Relaxed structures from a DFT study of adsorbed atomic O on the (111) surface of Ni (Fm-3m); unreconstructed, with the A step (close-packed, with a square microfacet), on the vicinal (557) surface with terraces 12.0 Å wide, one O per 7.3 Å of step

They can include metastable forms, forms that only their symmetry keeps from distorting, and reference structures, such as a clean host or a free molecule. Many lattices were held, and may come from another functional.

A slab (84 Ni and 1 O atoms, net moment 55.2 μB), relaxed in PBEsol with the first 42 atoms held:
85
Lattice="7.3442 0 0 3.6721 12.179 0 0 0 23.4" pbc="T T F"
Ni 3.06 8.304 5.503
Ni 5.508 8.304 5.503
Ni 7.956 8.304 5.503
Ni 4.284 10.395 5.851
Ni 6.732 10.395 5.851
Ni 9.18 10.395 5.851
Ni 1.836 0.308 6.199
Ni 4.284 0.308 6.199
Ni 6.732 0.308 6.199
Ni 3.06 2.399 6.546
Ni 5.508 2.399 6.546
Ni 7.956 2.399 6.546
Ni 1.836 4.49 6.894
Ni 4.284 4.49 6.894
Ni 6.732 4.49 6.894
Ni 3.06 6.582 7.242
Ni 5.508 6.582 7.242
Ni 7.956 6.582 7.242
Ni 4.284 8.673 7.59
Ni 6.732 8.673 7.59
Ni 9.18 8.673 7.59
Ni 5.508 10.764 7.938
Ni 7.956 10.764 7.938
Ni 10.404 10.764 7.938
Ni 0.612 0.677 8.286
Ni 3.06 0.677 8.286
Ni 5.508 0.677 8.286
Ni 1.836 2.768 8.634
Ni 4.284 2.768 8.634
Ni 6.732 2.768 8.634
Ni 3.06 4.859 8.982
Ni 5.508 4.859 8.982
Ni 7.956 4.859 8.982
Ni 4.284 6.951 9.33
Ni 6.732 6.951 9.33
Ni 9.18 6.951 9.33
Ni 3.06 9.042 9.678
Ni 5.508 9.042 9.678
Ni 7.956 9.042 9.678
Ni 4.284 11.133 10.026
Ni 6.732 11.133 10.026
Ni 9.18 11.133 10.026
Ni 1.833 1.044 10.371
Ni 4.284 1.045 10.363
Ni 6.735 1.044 10.371
Ni 3.06 3.132 10.712
Ni 5.508 3.132 10.712
Ni 7.956 3.133 10.711
Ni 1.835 5.226 11.074
Ni 4.284 5.23 11.076
Ni 6.733 5.226 11.074
Ni 3.057 7.309 11.416
Ni 5.511 7.309 11.416
Ni 7.956 7.311 11.418
Ni 4.284 9.401 11.772
Ni 6.723 9.402 11.781
Ni 9.19 9.402 11.781
Ni 5.505 11.487 12.109
Ni 7.956 11.488 12.097
Ni 10.408 11.487 12.109
Ni 3.059 1.403 12.439
Ni 5.509 1.403 12.439
Ni 0.612 1.387 12.458
Ni 1.834 3.511 12.779
Ni 4.284 3.515 12.779
Ni 6.734 3.511 12.779
Ni 3.055 5.596 13.198
Ni 5.513 5.596 13.198
Ni 7.956 5.6 13.202
Ni 4.284 7.637 13.459
Ni 6.735 7.677 13.477
Ni 9.177 7.677 13.477
Ni 7.956 9.769 13.81
Ni 3.027 9.739 13.916
Ni 5.541 9.739 13.916
Ni 6.765 11.886 14.153
Ni 9.148 11.886 14.153
Ni 4.284 11.874 14.257
Ni 1.839 1.762 14.499
Ni 4.284 1.765 14.501
Ni 6.729 1.762 14.499
Ni 3.06 3.794 14.785
Ni 5.508 3.794 14.785
Ni 7.956 3.793 14.785
O 4.284 10.27 15.104
